Relaxed structures from a DFT study of these cases:
- MoO2Cl2 adsorbed on a full inhibitor layer of butylphosphonic acid (bound by BuPO3H2 + OH* → PC4H10O3* + H2O; 3.4 per nm²) on amorphous TiO2 with 4.1 OH per nm²
- the reaction [C4H9O3P]H* + MoO2Cl2 → [C4H9O3P]MoO2Cl* + HCl at a full inhibitor layer of butylphosphonic acid (bound by BuPO3H2 + OH* → PC4H10O3* + H2O; 3.4 per nm²) on amorphous TiO2 with 4.1 OH per nm²
- the reaction O-H* + MoO2Cl2 → O-MoO2Cl* + HCl at a full inhibitor layer of butylphosphonic acid (bound by BuPO3H2 + OH* → PC4H10O3* + H2O; 3.4 per nm²) on amorphous TiO2 with 4.1 OH per nm²
- MoO2Cl2 adsorbed on a full inhibitor layer of butylphosphonic acid (bound by BuPO3H2 + OH* → PC4H10O3* + H2O; 3.4 per nm²), less one molecule per cell, on amorphous TiO2 with 4.1 OH per nm²
- the reaction O-H* + MoO2Cl2 → O-MoO2Cl* + HCl at a full inhibitor layer of butylphosphonic acid (bound by BuPO3H2 + OH* → PC4H10O3* + H2O; 3.4 per nm²), less one molecule per cell, on amorphous TiO2 with 4.1 OH per nm²

They can include metastable forms and reference structures, such as a clean host or a free molecule. Learned potentials proposed many of the starting structures, and made any amorphous part.

A slab (C20Cl2H51MoO87P5Ti36), relaxed in r2SCAN+rVV10 with the first 47 atoms held:
202
Lattice="13 0 0 -6.5 11.2583 0 0 0 30" pbc="T T F"
O 7.145 3.862 6
O -3.152 5.491 6.403
O 4.19 3.112 6.476
O 3.922 0.177 6.751
Ti 8.773 4.061 6.781
O -2.293 8.465 6.923
O 9.6 2.466 7.042
Ti 5.65 3.967 7.069
Ti -2.344 6.75 7.475
Ti 3.905 1.723 7.724
O 5.365 5.664 7.66
Ti -2.189 10.043 7.885
O -0.652 6.258 7.987
Ti 9.406 1.253 8.396
O 8.118 4.448 8.43
O 4.618 8.38 8.356
O 4.009 11.092 8.418
O 5.609 2.754 8.466
O 7.615 0.843 8.588
O 2.293 1.978 8.579
O -0.467 9.516 8.633
O -3.709 9.711 8.83
Ti 5.281 6.845 9.042
O 4.681 0.531 9.054
O -3.212 6.684 9.059
O 7.301 7.459 9.077
O 1.489 4.777 9.332
O 6.505 10.214 9.357
Ti 4.756 9.804 9.48
Ti 6.247 1.338 9.596
Ti 8.244 5.801 9.605
Ti 0.101 5.889 9.558
Ti -5.105 9.102 9.731
O 9.809 2.031 9.945
O 3.756 6.204 9.909
Ti 1.299 1.832 10.098
Ti 0.307 9.35 10.187
O 2.165 9.78 10.227
O -0.526 1.768 10.281
O 6.402 5.481 10.282
O 0.693 7.411 10.531
Ti 2.87 4.807 10.566
O -1.097 5.112 10.661
O 4.293 3.589 10.766
O 5.373 8.192 10.752
O -0.17 11.157 10.923
O 1.778 0.325 10.963
O 6.786 2.574 11.111
O 8.883 5.014 11.141
Ti 10.991 1.417 11.199
O 1.827 3.082 11.336
O -1.361 8.971 11.342
O 4.37 10.72 11.261
Ti 5.817 4.26 11.443
O -4.439 8.81 11.445
Ti -2.463 4.951 11.816
Ti 2.662 10.12 11.916
O 10.7 3.061 12.124
O 2.002 5.539 12.1
O 8.806 0.701 12.19
O 4.719 5.648 12.313
Ti 1.532 7.308 12.272
O 3.132 8.188 12.344
Ti -2.885 8.581 12.297
Ti 5.087 7.581 12.404
O 0.945 9.318 12.416
O -2.537 6.771 12.475
Ti 2.193 0.092 12.746
Ti 7.479 1.811 12.7
Ti -0.701 10.349 12.726
O -2.67 10.519 12.852
O 6.827 7.131 12.959
O 11.908 1.18 13.095
Ti 1.957 3.393 13.206
O 6.25 0.734 13.421
O 6.313 3.997 13.374
O 5.452 9.14 13.462
O 2.287 1.656 13.595
O -2.135 4.797 13.747
O -5.52 10.439 13.711
Ti -1.381 3.039 13.803
O 0.326 3.718 13.84
O 0.421 6.827 13.763
H 0.343 5.87 13.932
O -3.788 8.213 14.037
Ti 7.333 8.502 13.993
O 8.383 2.622 14.138
Ti 4.787 5.07 14.128
Ti 5.271 10.886 14.094
O 3.282 4.109 14.228
O -0.9 9.181 14.214
Ti -3.011 6.426 14.373
O 3.468 10.748 14.393
O 4.375 6.851 14.459
O 8.541 5.476 14.96
Ti 7.353 4.115 15.139
H 4.676 0.165 15.24
O 10.887 2.486 15.315
O 1.562 8.739 15.301
Ti -0.192 7.975 15.357
O -1.796 6.965 15.514
O 5.931 5.264 15.644
Ti 9.192 1.909 15.744
O 6.041 2.625 15.708
O 6.774 8.065 15.667
O 5.796 11.213 15.843
O 7.629 0.628 15.922
H -4.388 11.168 15.884
Ti 2.742 9.83 16.005
Ti 5.213 7.278 16.065
C 4.884 0.283 16.304
O 4.127 8.766 16.335
P 6.318 1.313 16.409
O 0.618 6.135 16.478
H 3.431 1.86 16.588
O 8.445 3.245 16.579
O 0.504 3.636 16.748
H -2.231 4.87 16.659
H -1.371 10.556 16.694
H -3.079 9.266 16.838
O 10.092 0.466 16.91
H 2.301 6.056 16.874
C -4.047 11.222 16.922
C 3.669 0.882 17.018
O 3.287 5.95 16.998
H -0.034 2.809 17.092
P 11.652 0.433 17.204
O -0.384 8.714 17.154
P 0.055 4.996 17.323
H 1.636 0.434 17.481
H -4.702 9.225 17.489
C -3.788 9.82 17.459
C -1.709 4.936 17.613
O -0.805 1.743 17.664
H 8.731 6.116 17.68
O 1.845 9.776 17.783
O 5.334 6.765 17.942
O 6.493 1.579 17.976
H 6.379 9.896 18.039
H 3.911 1.041 18.072
H 7.189 2.238 18.124
H 5.022 3.899 18.076
H -1.842 3.961 18.099
H -2.042 7.027 18.082
P 0.586 9.083 18.286
P 4.07 6.014 18.384
C 5.508 10.429 18.434
C -2.281 6.044 18.498
H 4.698 9.701 18.47
H -3.38 9.862 18.475
C 9.204 5.914 18.649
H 2.784 3.138 18.678
O 0.708 5.054 18.765
C 4.529 4.386 18.924
H 8.956 4.875 18.895
H -0.821 10.862 19.024
H 1.947 7.517 19.125
O 0.974 7.774 19.061
H 0.641 5.94 19.166
O 3.238 6.74 19.428
C 3.392 3.534 19.496
H -1.815 5.989 19.489
H -4.084 7.884 19.503
C -0.286 10.044 19.507
H 5.297 4.569 19.686
C 8.642 6.848 19.711
H -0.153 0.655 19.778
H 4.706 1.86 19.817
H 7.554 6.798 19.756
C 5.81 10.964 19.837
H 2.348 0.977 19.923
H -1.035 9.361 19.927
H 2.722 4.152 20.095
H 7.824 0.054 20.157
H -5.354 9.922 20.213
C 3.925 2.399 20.362
H 4.867 11.164 20.356
H 6.22 8.951 20.49
C 6.633 9.954 20.632
C 0.659 10.561 20.594
H 9.031 6.595 20.701
C 2.822 1.444 20.791
H 1.305 9.749 20.94
O 3.665 8.864 20.956
H 4.413 2.829 21.245
O 5.25 6.596 21.196
H 2.041 1.975 21.341
H 3.201 0.647 21.434
H 5.777 0.711 21.454
Mo 3.758 7.297 21.572
C -0.082 11.149 21.788
Cl 1.823 6.055 21.882
C 6.691 10.284 22.115
H -0.75 10.388 22.208
H 0.603 0.023 22.282
H 8.015 1.185 22.476
H 5.69 10.261 22.554
H 7.31 9.568 22.66
C 7.38 0.384 22.86
H 1.535 10.836 23.198
H 6.847 0.769 23.73
Cl 3.988 7.704 23.795

A slab (C20Cl2H51MoO87P5Ti36), relaxed in r2SCAN+rVV10 with the first 47 atoms held:
202
Lattice="13 0 0 -6.5 11.2583 0 0 0 30" pbc="T T F"
O 7.145 3.862 6
O -3.152 5.491 6.403
O 4.19 3.112 6.476
O 3.922 0.177 6.751
Ti 8.773 4.061 6.781
O -2.293 8.465 6.923
O 9.6 2.466 7.042
Ti 5.65 3.967 7.069
Ti -2.344 6.75 7.475
Ti 3.905 1.723 7.724
O 5.365 5.664 7.66
Ti -2.189 10.043 7.885
O -0.652 6.258 7.987
Ti 9.406 1.253 8.396
O 8.118 4.448 8.43
O 4.618 8.38 8.356
O 4.009 11.092 8.418
O 5.609 2.754 8.466
O 7.615 0.843 8.588
O 2.293 1.978 8.579
O -0.467 9.516 8.633
O -3.709 9.711 8.83
Ti 5.281 6.845 9.042
O 4.681 0.531 9.054
O -3.212 6.684 9.059
O 7.301 7.459 9.077
O 1.489 4.777 9.332
O 6.505 10.214 9.357
Ti 4.756 9.804 9.48
Ti 6.247 1.338 9.596
Ti 8.244 5.801 9.605
Ti 0.101 5.889 9.558
Ti -5.105 9.102 9.731
O 9.809 2.031 9.945
O 3.756 6.204 9.909
Ti 1.299 1.832 10.098
Ti 0.307 9.35 10.187
O 2.165 9.78 10.227
O -0.526 1.768 10.281
O 6.402 5.481 10.282
O 0.693 7.411 10.531
Ti 2.87 4.807 10.566
O -1.097 5.112 10.661
O 4.293 3.589 10.766
O 5.373 8.192 10.752
O -0.17 11.157 10.923
O 1.778 0.325 10.963
O 6.787 2.575 11.111
O 8.882 5.015 11.142
Ti 10.99 1.417 11.199
O 1.827 3.082 11.336
O -1.361 8.973 11.342
O 4.37 10.72 11.261
Ti 5.817 4.261 11.443
O -4.44 8.811 11.445
Ti -2.463 4.951 11.815
Ti 2.662 10.12 11.914
O 10.703 3.061 12.123
O 2.003 5.539 12.101
O 8.81 0.701 12.192
O 4.72 5.651 12.314
Ti 1.533 7.308 12.273
O 3.132 8.188 12.346
Ti -2.887 8.582 12.297
Ti 5.087 7.583 12.405
O 0.945 9.317 12.416
O -2.538 6.772 12.473
Ti 2.193 0.092 12.746
Ti 7.481 1.811 12.7
Ti -0.701 10.347 12.73
O -2.67 10.518 12.851
O 6.826 7.134 12.962
O 11.909 1.179 13.096
Ti 1.96 3.393 13.206
O 6.254 0.734 13.42
O 6.317 4.002 13.371
O 5.451 9.143 13.464
O 2.29 1.656 13.595
O -2.131 4.798 13.745
O -5.518 10.439 13.714
Ti -1.378 3.04 13.802
O 0.33 3.717 13.845
O 0.43 6.827 13.77
H 0.346 5.87 13.934
O -3.787 8.214 14.038
Ti 7.333 8.503 13.997
O 8.386 2.624 14.134
Ti 4.789 5.072 14.128
Ti 5.27 10.887 14.098
O 3.287 4.108 14.227
O -0.898 9.184 14.217
Ti -3.007 6.427 14.372
O 3.469 10.754 14.403
O 4.375 6.853 14.462
O 8.546 5.48 14.96
Ti 7.357 4.118 15.134
H 4.663 0.21 15.217
O 10.891 2.49 15.315
O 1.561 8.748 15.307
Ti -0.19 7.976 15.362
O -1.791 6.962 15.514
O 5.935 5.265 15.643
Ti 9.197 1.912 15.74
O 6.045 2.629 15.693
O 6.77 8.066 15.67
O 5.797 11.214 15.847
O 7.633 0.629 15.917
H -4.4 11.216 15.88
Ti 2.738 9.837 16.015
Ti 5.208 7.28 16.069
C 4.881 0.295 16.282
O 4.12 8.767 16.345
P 6.322 1.318 16.396
O 0.626 6.145 16.497
H 3.446 1.876 16.619
O 8.447 3.246 16.574
H -1.377 10.554 16.64
H -2.222 4.874 16.672
O 0.51 3.648 16.761
H -3.096 9.279 16.777
O 10.093 0.471 16.916
H 2.305 6.044 16.865
C -4.048 11.24 16.915
C 3.678 0.885 17.023
O 3.291 5.921 16.989
H -0.029 2.82 17.098
P 11.654 0.44 17.206
O -0.386 8.71 17.157
P 0.061 5.006 17.339
H -4.717 9.235 17.434
C -3.798 9.823 17.415
H 1.646 0.447 17.493
C -1.703 4.945 17.628
O -0.804 1.752 17.662
H 8.732 6.105 17.684
O 1.834 9.782 17.792
O 5.324 6.763 17.946
O 6.492 1.588 17.962
H 3.93 1.017 18.078
H 7.201 2.232 18.114
H 5.047 3.9 18.088
H -1.835 3.972 18.117
H -2.048 7.037 18.081
H 6.392 9.915 18.053
P 0.568 9.102 18.296
P 4.063 6.002 18.379
H -3.386 9.835 18.429
C 5.514 10.442 18.442
C -2.281 6.057 18.505
H 4.709 9.707 18.477
H 2.822 3.1 18.693
C 9.205 5.92 18.656
O 0.717 5.058 18.782
H -0.866 10.869 18.85
C 4.543 4.382 18.933
H 8.963 4.883 18.916
H 1.917 7.533 19.127
O 0.952 7.815 19.113
H 0.638 5.934 19.2
O 3.213 6.721 19.412
C -0.354 10.111 19.44
C 3.425 3.509 19.509
H -1.815 6.012 19.496
H -4.103 7.899 19.478
H 5.307 4.584 19.693
H 7.547 6.804 19.75
C 8.635 6.864 19.703
H -0.16 0.679 19.781
H 4.771 1.854 19.832
C 5.805 10.986 19.843
H 2.431 0.927 19.942
H -1.129 9.458 19.859
H 2.744 4.114 20.109
H -5.36 9.95 20.237
H 1.506 10.95 20.18
C 3.981 2.383 20.376
H 4.859 11.188 20.355
H 6.215 8.981 20.519
C 0.494 10.754 20.549
H 9.027 6.631 20.697
C 6.625 9.985 20.651
H 6.561 0.474 20.782
C 2.894 1.409 20.808
O 3.625 8.886 20.873
O 5.244 6.65 21.169
H 4.461 2.823 21.257
H 2.102 1.928 21.352
H 3.287 0.625 21.459
Mo 3.741 7.336 21.529
H 0.928 8.921 21.591
C 0.56 9.923 21.825
Cl 1.842 6.051 21.893
C 6.677 10.333 22.131
H -0.455 9.79 22.216
H 0.584 0.076 22.287
H 2.468 10.676 22.516
H 5.675 10.311 22.567
H 7.296 9.627 22.687
C 1.443 10.573 22.88
H 7.576 0.311 23.137
Cl 3.977 7.803 23.74
H 1.474 9.981 23.795

A slab (C20Cl2H51MoO87P5Ti36), relaxed in r2SCAN+rVV10 with the first 47 atoms held:
202
Lattice="13 0 0 -6.5 11.2583 0 0 0 30" pbc="T T F"
O 7.145 3.862 6
O -3.152 5.491 6.403
O 4.19 3.112 6.476
O 3.922 0.177 6.751
Ti 8.773 4.061 6.781
O -2.293 8.465 6.923
O 9.6 2.466 7.042
Ti 5.65 3.967 7.069
Ti -2.344 6.75 7.475
Ti 3.905 1.723 7.724
O 5.365 5.664 7.66
Ti -2.189 10.043 7.885
O -0.652 6.258 7.987
Ti 9.406 1.253 8.396
O 8.118 4.448 8.43
O 4.618 8.38 8.356
O 4.009 11.092 8.418
O 5.609 2.754 8.466
O 7.615 0.843 8.588
O 2.293 1.978 8.579
O -0.467 9.516 8.633
O -3.709 9.711 8.83
Ti 5.281 6.845 9.042
O 4.681 0.531 9.054
O -3.212 6.684 9.059
O 7.301 7.459 9.077
O 1.489 4.777 9.332
O 6.505 10.214 9.357
Ti 4.756 9.804 9.48
Ti 6.247 1.338 9.596
Ti 8.244 5.801 9.605
Ti 0.101 5.889 9.558
Ti -5.105 9.102 9.731
O 9.809 2.031 9.945
O 3.756 6.204 9.909
Ti 1.299 1.832 10.098
Ti 0.307 9.35 10.187
O 2.165 9.78 10.227
O -0.526 1.768 10.281
O 6.402 5.481 10.282
O 0.693 7.411 10.531
Ti 2.87 4.807 10.566
O -1.097 5.112 10.661
O 4.293 3.589 10.766
O 5.373 8.192 10.752
O -0.17 11.157 10.923
O 1.778 0.325 10.963
O 6.786 2.575 11.11
O 8.883 5.014 11.141
Ti 10.991 1.417 11.199
O 1.827 3.083 11.336
O -1.361 8.973 11.342
O 4.371 10.72 11.261
Ti 5.816 4.261 11.442
O -4.443 8.812 11.446
Ti -2.463 4.949 11.815
Ti 2.662 10.118 11.915
O 10.702 3.06 12.126
O 2.001 5.538 12.101
O 8.809 0.699 12.193
O 4.717 5.651 12.313
Ti 1.532 7.307 12.273
O 3.133 8.187 12.346
Ti -2.888 8.582 12.294
Ti 5.087 7.584 12.405
O 0.946 9.317 12.416
O -2.538 6.771 12.471
Ti 2.194 0.091 12.746
Ti 7.479 1.807 12.697
Ti -0.701 10.346 12.731
O -2.67 10.516 12.851
O 6.827 7.131 12.961
O 11.909 1.18 13.097
Ti 1.959 3.392 13.205
O 6.251 0.734 13.421
O 6.314 4.004 13.369
O 5.456 9.141 13.463
O 2.294 1.655 13.594
O -2.128 4.799 13.745
O -5.519 10.441 13.716
Ti -1.38 3.04 13.807
O 0.33 3.71 13.849
O 0.432 6.827 13.773
H 0.345 5.87 13.937
O -3.785 8.215 14.034
Ti 7.334 8.501 13.994
O 8.379 2.621 14.134
Ti 4.786 5.072 14.125
Ti 5.275 10.889 14.098
O 3.283 4.109 14.227
O -0.891 9.19 14.221
Ti -3.005 6.429 14.368
O 3.474 10.746 14.399
O 4.376 6.852 14.463
O 8.545 5.48 14.954
Ti 7.355 4.12 15.127
H 4.652 0.215 15.23
O 10.88 2.488 15.315
O 1.571 8.739 15.305
Ti -0.184 7.98 15.364
O -1.79 6.967 15.508
O 5.934 5.27 15.642
Ti 9.185 1.91 15.742
O 6.031 2.639 15.689
O 6.779 8.062 15.67
O 5.797 11.231 15.846
O 7.618 0.642 15.931
H -4.392 11.15 15.913
Ti 2.754 9.824 16.012
Ti 5.223 7.265 16.067
C 4.874 0.297 16.296
O 4.133 8.757 16.343
P 6.306 1.334 16.403
O 0.599 6.158 16.513
H 3.411 1.847 16.643
O 8.44 3.253 16.567
H -1.368 10.558 16.646
H -2.274 4.89 16.731
O 0.432 3.667 16.773
O 10.085 0.462 16.909
H 2.283 6.04 16.876
H -3.059 9.25 16.85
C -4.046 11.195 16.949
C 3.665 0.862 17.046
O 3.268 5.912 16.994
H -0.1 2.833 17.121
P 11.645 0.441 17.207
O -0.376 8.728 17.153
P 0.019 5.03 17.36
H 1.639 0.399 17.516
H -4.694 9.185 17.468
C -3.783 9.786 17.468
H 8.745 6.157 17.609
O -0.833 1.755 17.681
C -1.743 5.013 17.676
O 1.853 9.777 17.79
O 5.313 6.742 17.942
O 6.473 1.622 17.966
H -1.995 7.133 17.98
H 6.383 9.902 18.021
H 3.923 1.001 18.099
H 7.166 2.285 18.116
H 5.026 3.886 18.102
H -1.878 4.075 18.226
P 0.581 9.11 18.294
P 4.046 5.992 18.378
C 5.515 10.432 18.429
C -2.285 6.204 18.473
H 4.706 9.702 18.469
H -3.397 9.809 18.493
C 9.192 6.172 18.61
H 2.791 3.088 18.684
O 0.691 5.069 18.796
C 4.511 4.371 18.938
H -0.814 10.908 18.853
H 8.926 4.045 18.972
H 8.866 7.109 19.073
H 1.916 7.533 19.131
O 0.952 7.821 19.113
H 0.63 5.945 19.215
C 8.667 5.002 19.431
O 3.206 6.722 19.414
C -0.327 10.129 19.437
C 3.385 3.501 19.504
H 7.58 5.054 19.517
H -1.831 6.208 19.472
H 5.264 4.569 19.71
H -0.117 0.64 19.773
H -1.122 9.491 19.841
C 5.829 10.959 19.831
H 2.385 0.929 19.944
H 4.73 1.85 19.852
H 2.698 4.109 20.094
H -5.352 9.889 20.217
H 1.557 10.883 20.216
C 3.934 2.381 20.384
H 9.08 5.014 20.442
H 4.891 11.177 20.351
H 6.206 8.937 20.478
C 6.632 9.933 20.627
C 0.529 10.734 20.563
H 6.638 0.473 20.789
C 2.844 1.409 20.812
O 3.629 8.874 20.893
O 5.25 6.636 21.157
H 4.404 2.828 21.268
H 2.051 1.929 21.354
H 3.234 0.623 21.463
Mo 3.748 7.316 21.531
H 0.865 8.882 21.608
C 0.532 9.898 21.837
Cl 1.847 6.032 21.895
C 6.68 10.261 22.112
H -0.497 9.804 22.203
H -5.894 11.252 22.284
H 5.674 10.255 22.539
H 2.45 10.574 22.58
H 7.278 9.536 22.666
C 1.413 10.507 22.918
H 7.578 0.258 23.172
Cl 3.995 7.76 23.746
H 1.398 9.909 23.829

A slab (C20H51O85P5Ti36), relaxed in r2SCAN+rVV10 with the first 47 atoms held:
197
Lattice="13 0 0 -6.5 11.2583 0 0 0 30" pbc="T T F"
O 7.145 3.862 6
O -3.152 5.491 6.403
O 4.19 3.112 6.476
O 3.922 0.177 6.751
Ti 8.773 4.061 6.781
O -2.293 8.465 6.923
O 9.6 2.466 7.042
Ti 5.65 3.967 7.069
Ti -2.344 6.75 7.475
Ti 3.905 1.723 7.724
O 5.365 5.664 7.66
Ti -2.189 10.043 7.885
O -0.652 6.258 7.987
Ti 9.406 1.253 8.396
O 8.118 4.448 8.43
O 4.618 8.38 8.356
O 4.009 11.092 8.418
O 5.609 2.754 8.466
O 7.615 0.843 8.588
O 2.293 1.978 8.579
O -0.467 9.516 8.633
O -3.709 9.711 8.83
Ti 5.281 6.845 9.042
O 4.681 0.531 9.054
O -3.212 6.684 9.059
O 7.301 7.459 9.077
O 1.489 4.777 9.332
O 6.505 10.214 9.357
Ti 4.756 9.804 9.48
Ti 6.247 1.338 9.596
Ti 8.244 5.801 9.605
Ti 0.101 5.889 9.558
Ti -5.105 9.102 9.731
O 9.809 2.031 9.945
O 3.756 6.204 9.909
Ti 1.299 1.832 10.098
Ti 0.307 9.35 10.187
O 2.165 9.78 10.227
O -0.526 1.768 10.281
O 6.402 5.481 10.282
O 0.693 7.411 10.531
Ti 2.87 4.807 10.566
O -1.097 5.112 10.661
O 4.293 3.589 10.766
O 5.373 8.192 10.752
O -0.17 11.157 10.923
O 1.778 0.325 10.963
O 6.784 2.567 11.114
O 8.887 5.02 11.143
Ti 10.988 1.419 11.2
O 1.828 3.082 11.336
O -1.36 8.97 11.341
O 4.372 10.722 11.261
Ti 5.822 4.25 11.434
O -4.451 8.81 11.446
Ti -2.46 4.956 11.821
Ti 2.66 10.125 11.916
O 10.688 3.061 12.132
O 2.007 5.538 12.102
O 8.807 0.707 12.2
O 4.715 5.646 12.313
Ti 1.532 7.31 12.265
O 3.138 8.193 12.344
Ti -2.889 8.579 12.286
Ti 5.076 7.581 12.393
O 0.951 9.314 12.41
O -2.529 6.773 12.473
Ti 2.186 0.071 12.745
Ti 7.464 1.797 12.713
Ti -0.701 10.317 12.755
O -2.676 10.505 12.855
O 6.808 7.114 12.971
O 11.913 1.175 13.1
Ti 1.952 3.377 13.205
O 6.307 3.976 13.36
O 6.265 0.708 13.455
O 5.446 9.118 13.477
O 2.279 1.638 13.59
O 0.382 6.84 13.715
O -5.532 10.425 13.717
Ti -1.393 3.035 13.806
O 0.323 3.697 13.838
O -2.121 4.806 13.755
H 0.36 5.887 13.922
O -3.792 8.213 14.021
Ti 7.331 8.481 14
Ti 4.788 5.037 14.104
Ti 5.29 10.876 14.089
O 8.342 2.605 14.176
O 3.294 4.073 14.226
O -0.883 9.148 14.207
Ti -2.993 6.44 14.378
O 3.488 10.742 14.374
O 4.303 6.812 14.486
O 8.533 5.515 14.93
Ti 7.371 4.142 15.138
H 4.212 0.847 15.346
O 10.859 2.502 15.312
O 1.574 8.751 15.269
Ti -0.158 7.926 15.395
O 5.938 5.3 15.61
O -1.837 7.016 15.56
H -1.324 10.667 15.622
O 6.789 8.038 15.682
Ti 9.156 1.96 15.801
O 5.996 2.71 15.763
O 5.816 11.169 15.859
Ti 5.208 7.242 16.014
Ti 2.777 9.811 15.972
C 4.803 0.315 16.097
O 7.573 0.712 16.075
O 0.566 6.115 16.228
H -3.228 9.469 16.195
O 4.155 8.74 16.305
P 6.217 1.368 16.422
H -4.476 10.678 16.443
O 8.463 3.359 16.566
O 0.702 3.614 16.681
H -2.017 4.741 16.708
O 10.112 0.524 16.886
C -3.634 10.172 16.929
H 0.127 2.815 17.009
P 11.667 0.476 17.175
P 0.249 4.999 17.195
O -0.252 8.669 17.205
C -2.553 11.187 17.303
O -0.717 1.766 17.601
C -1.477 4.853 17.651
O 1.969 9.791 17.746
H 3.488 0.813 17.76
O 4.923 6.574 17.797
H -4.924 8.717 17.901
O 6.305 1.593 18.01
H -1.916 10.734 18.061
H -1.564 3.885 18.156
H -1.663 6.942 18.23
C -4.102 9.391 18.15
H 5.679 2.266 18.304
H -3.15 6.032 18.269
P 0.801 8.967 18.301
H 4.79 9.659 18.306
O 1.092 5.245 18.521
C -2.082 5.971 18.508
H -3.281 8.787 18.545
H 6.423 10.284 18.539
C 5.366 10.561 18.515
H 1.1 6.253 18.723
H 2.744 4.818 18.826
O 1.314 7.682 18.963
H -4.431 10.061 18.952
O 3.699 4.773 19.096
H -0.276 10.886 19.138
P 4.436 6.156 19.17
H 2.61 7.491 19.43
C 0.023 9.938 19.583
H 6.468 5.143 19.728
H 10.399 0.273 19.76
O 3.553 7.219 19.842
C 4.936 11.187 19.845
H -0.884 9.409 19.893
H 12.042 0.818 20.042
C -1.923 5.731 20.006
H 6.425 6.851 20.128
C 5.859 5.915 20.207
H -2.352 4.753 20.256
H -0.861 5.67 20.264
H 1.802 10.782 20.436
H -3.655 6.903 20.587
H -2.137 7.789 20.656
H 5.313 0.886 20.777
C -2.594 6.814 20.839
H 4.436 9.329 20.8
C 0.944 10.193 20.777
H 6.897 1.631 20.978
C 5.048 10.211 21.009
H 6.084 9.86 21.085
H 8.214 4.696 21.173
H 1.339 9.246 21.154
C 6.142 1.017 21.476
H 5.092 4.602 21.735
C 5.555 5.592 21.67
H -2.519 6.607 21.908
C 0.231 10.936 21.906
H 4.821 6.31 22.045
C 7.846 4.585 22.195
H 5.76 1.573 22.334
H 7.428 3.582 22.291
H -0.562 10.299 22.311
C 4.618 10.841 22.328
H 3.581 11.182 22.274
C 6.807 5.642 22.545
H 7.253 6.64 22.468
H 11.737 0.45 22.571
H 0.944 11.096 22.721
H 8.712 4.651 22.856
H 4.693 10.133 23.156
H 6.504 5.522 23.589
